Relaxed surfaces of SmRhIn2 (Cmcm)

Miller indices refer to the conventional cell with roughly a = 4.4 Å, b = 10.1 Å, c = 7.9 Å. A slab's termination, or an adsorbate's site, needn't be the most stable one. Unless it was free, the lattice is the bulk crystal's, which may come from another functional.

A (112) slab (12 In, 6 Rh and 6 Sm atoms), relaxed in RPBE:
24
Lattice="5.6541 0 0 -2.1644 11.4863 0 0 0 22.6223" pbc="T T F"
In 3.07 1.231 7.66
In -0.544 7.575 8.013
Rh -0.365 10.296 8.134
In 2.278 6.087 8.337
Sm -0.643 4.145 8.381
Sm 2.344 9.634 8.53
Rh 2.066 3.4 9.142
In 0.406 1.061 9.232
Rh 3.515 7.727 10.456
In -0.525 10.036 10.756
In 3.394 4.974 11.124
Sm 3.231 1.58 11.219
Sm 0.678 6.865 11.403
In 0.515 3.472 11.498
In 2.27 9.896 11.866
Rh 0.395 0.718 12.166
In 3.504 7.384 13.39
Rh 1.843 5.046 13.48
Sm -0.599 10.298 14.092
Sm 4.552 4.3 14.241
In 1.631 2.358 14.285
Rh 2.11 9.635 14.489
In 4.453 0.87 14.609
In 0.839 7.214 14.962

A (112) slab with S added as an adsorbate (12 In, 6 Rh, 1 S and 6 Sm atoms), relaxed in RPBE with the first 14 atoms held:
25
Lattice="5.6541 0 0 -2.1644 11.4863 0 0 0 22.6223" pbc="T T F"
In 3.07 1.231 6.41
In -0.544 7.575 6.763
Rh -0.365 10.296 6.884
Sm -0.643 4.145 7.131
In 2.278 6.087 7.087
Sm 2.344 9.634 7.28
Rh 2.066 3.4 7.892
In 0.406 1.061 7.982
Rh 3.515 7.727 9.206
In -0.525 10.036 9.506
In 3.394 4.974 9.874
Sm 3.231 1.58 9.969
In 0.515 3.472 10.248
Sm 0.678 6.865 10.153
In 2.286 9.876 10.592
Rh 0.382 0.703 10.833
In 3.5 7.354 12.15
Rh 1.87 4.971 12.271
Sm -0.636 10.318 12.84
In 1.625 2.212 12.939
Sm 4.528 4.214 13.121
Rh 2.18 9.675 13.204
In 4.473 0.866 13.42
In 0.74 7.47 13.829
S 1.04 5.08 14.573

A (112) slab with S added as an adsorbate (12 In, 6 Rh, 1 S and 6 Sm atoms), relaxed in RPBE with the first 14 atoms held:
25
Lattice="5.6541 0 0 -2.1644 11.4863 0 0 0 22.6223" pbc="T T F"
In 3.07 1.231 6.41
In -0.544 7.575 6.763
Rh -0.365 10.296 6.884
Sm -0.643 4.145 7.131
In 2.278 6.087 7.087
Sm 2.344 9.634 7.28
Rh 2.066 3.4 7.892
In 0.406 1.061 7.982
Rh 3.515 7.727 9.206
In -0.525 10.036 9.506
In 3.394 4.974 9.874
Sm 3.231 1.58 9.969
In 0.515 3.472 10.248
Sm 0.678 6.865 10.153
In 2.274 9.889 10.593
Rh 0.355 0.72 10.992
In 3.517 7.417 12.134
Rh 1.845 5.119 12.163
Sm -0.587 10.27 12.818
In 1.752 2.387 12.901
Sm 4.711 4.404 13.112
Rh 2.136 9.647 13.214
In 4.38 0.82 13.437
In 0.897 7.253 13.738
S -0.016 2.57 14.88
